Relaxed structures from a DFT study of COH adsorbed on Al-terminated RuAl(100)

They can include metastable forms and reference structures, such as a clean host or a free molecule. Learned potentials proposed many of the starting structures, and made any amorphous part.

A slab (Al48CHORu36), relaxed in rev-vdW-DF2 with the first 48 atoms held:
87
Lattice="10.7907 0 0 -4.1503 9.9606 0 0 0 25" pbc="T T F"
Al 0 0 6
Al 4.15 0.83 6
Al 8.3 1.66 6
Al 1.66 2.49 6
Al 5.81 3.32 6
Al -0.83 4.15 6
Al 3.32 4.98 6
Al 7.471 5.81 6
Al 0.83 6.64 6
Al 4.98 7.471 6
Al -1.66 8.3 6
Al 2.49 9.131 6
Ru 2.075 0.415 7.496
Ru 6.225 1.245 7.496
Ru -0.415 2.075 7.496
Ru 3.735 2.905 7.496
Ru 7.886 3.735 7.496
Ru 1.245 4.565 7.496
Ru 5.395 5.395 7.496
Ru -1.245 6.225 7.496
Ru 2.905 7.056 7.496
Ru 7.055 7.886 7.496
Ru 0.415 8.716 7.496
Ru 4.565 9.546 7.496
Al 0 0 8.993
Al 4.15 0.83 8.993
Al 8.3 1.66 8.993
Al 1.66 2.49 8.993
Al 5.81 3.32 8.993
Al -0.83 4.15 8.993
Al 3.32 4.98 8.993
Al 7.471 5.81 8.993
Al 0.83 6.64 8.993
Al 4.98 7.471 8.993
Al -1.66 8.3 8.993
Al 2.49 9.131 8.993
Ru 2.075 0.415 10.489
Ru 6.225 1.245 10.489
Ru -0.415 2.075 10.489
Ru 3.735 2.905 10.489
Ru 7.886 3.735 10.489
Ru 1.245 4.565 10.489
Ru 5.395 5.395 10.489
Ru -1.245 6.225 10.489
Ru 2.905 7.056 10.489
Ru 7.055 7.886 10.489
Ru 0.415 8.716 10.489
Ru 4.565 9.546 10.489
Al 10.778 0.003 11.969
Al 4.161 0.831 11.971
Al 8.299 1.639 11.986
Al 1.66 2.49 11.963
Al 5.809 3.328 11.98
Al -0.838 4.146 11.969
Al 3.333 4.983 11.963
Al 7.476 5.803 11.985
Al 0.828 6.644 11.966
Al 4.972 7.471 11.984
Al -1.658 8.297 11.964
Al 2.495 9.15 11.983
Ru 2.075 0.417 13.507
Ru -0.41 2.063 13.534
Ru 3.739 2.907 13.53
Ru 7.872 3.726 13.527
Ru 1.232 4.56 13.503
Ru 5.419 5.41 13.516
Ru -1.239 6.226 13.536
Ru 2.913 7.06 13.527
Ru 7.04 7.88 13.475
Ru 0.41 8.72 13.53
Ru 6.22 1.27 13.567
Ru 4.57 9.513 13.591
Al 3.298 4.987 14.748
Al 4.139 0.836 14.799
Al 8.303 1.667 14.802
Al 1.67 2.493 14.787
Al -0.843 4.14 14.784
Al 0.845 6.638 14.782
Al -1.693 8.301 14.773
Al 2.477 9.132 14.805
Al -4.131 9.925 14.795
Al 5.79 3.37 14.903
Al 7.558 5.826 14.914
Al 4.965 7.424 14.998
C 5.798 5.773 15.739
O 5.34 4.444 16.503
H 5.81 4.434 17.359

A slab (Al48CHORu36), relaxed in rev-vdW-DF2 with the first 48 atoms held:
87
Lattice="10.7907 0 0 -4.1503 9.9606 0 0 0 25" pbc="T T F"
Al 0 0 6
Al 4.15 0.83 6
Al 8.3 1.66 6
Al 1.66 2.49 6
Al 5.81 3.32 6
Al -0.83 4.15 6
Al 3.32 4.98 6
Al 7.471 5.81 6
Al 0.83 6.64 6
Al 4.98 7.471 6
Al -1.66 8.3 6
Al 2.49 9.131 6
Ru 2.075 0.415 7.496
Ru 6.225 1.245 7.496
Ru -0.415 2.075 7.496
Ru 3.735 2.905 7.496
Ru 7.886 3.735 7.496
Ru 1.245 4.565 7.496
Ru 5.395 5.395 7.496
Ru -1.245 6.225 7.496
Ru 2.905 7.056 7.496
Ru 7.055 7.886 7.496
Ru 0.415 8.716 7.496
Ru 4.565 9.546 7.496
Al 0 0 8.993
Al 4.15 0.83 8.993
Al 8.3 1.66 8.993
Al 1.66 2.49 8.993
Al 5.81 3.32 8.993
Al -0.83 4.15 8.993
Al 3.32 4.98 8.993
Al 7.471 5.81 8.993
Al 0.83 6.64 8.993
Al 4.98 7.471 8.993
Al -1.66 8.3 8.993
Al 2.49 9.131 8.993
Ru 2.075 0.415 10.489
Ru 6.225 1.245 10.489
Ru -0.415 2.075 10.489
Ru 3.735 2.905 10.489
Ru 7.886 3.735 10.489
Ru 1.245 4.565 10.489
Ru 5.395 5.395 10.489
Ru -1.245 6.225 10.489
Ru 2.905 7.056 10.489
Ru 7.055 7.886 10.489
Ru 0.415 8.716 10.489
Ru 4.565 9.546 10.489
Al 4.14 0.837 11.947
Al 8.302 1.661 11.945
Al 5.796 3.328 11.944
Al 4.99 7.464 11.949
Al 2.491 9.13 11.948
Al -4.139 9.95 11.945
Al 1.643 2.517 11.97
Al -0.82 4.162 11.999
Al 3.289 4.986 11.971
Al 7.499 5.806 11.967
Al 0.824 6.628 12.02
Al -1.645 8.273 11.968
Ru 2.076 0.413 13.501
Ru 6.204 1.264 13.481
Ru -0.42 2.045 13.515
Ru 3.707 2.926 13.509
Ru 7.858 3.719 13.509
Ru 5.394 5.395 13.505
Ru 2.923 7.069 13.52
Ru 7.084 7.867 13.514
Ru 0.421 8.737 13.517
Ru 4.589 9.535 13.483
Ru -1.174 6.169 13.724
Ru 1.16 4.614 13.757
Al 4.146 0.852 14.765
Al 8.265 1.611 14.753
Al 1.655 2.449 14.776
Al 5.791 3.318 14.774
Al 3.347 5.002 14.782
Al 7.442 5.787 14.773
Al 5.004 7.476 14.768
Al -1.647 8.329 14.774
Al 2.545 9.214 14.758
Al 6.647 9.94 14.776
Al -1.02 3.87 14.941
Al 1.111 7.052 15.118
C 0.037 5.558 15.334
O -0.58 4.744 16.565
H 0.193 4.417 17.067
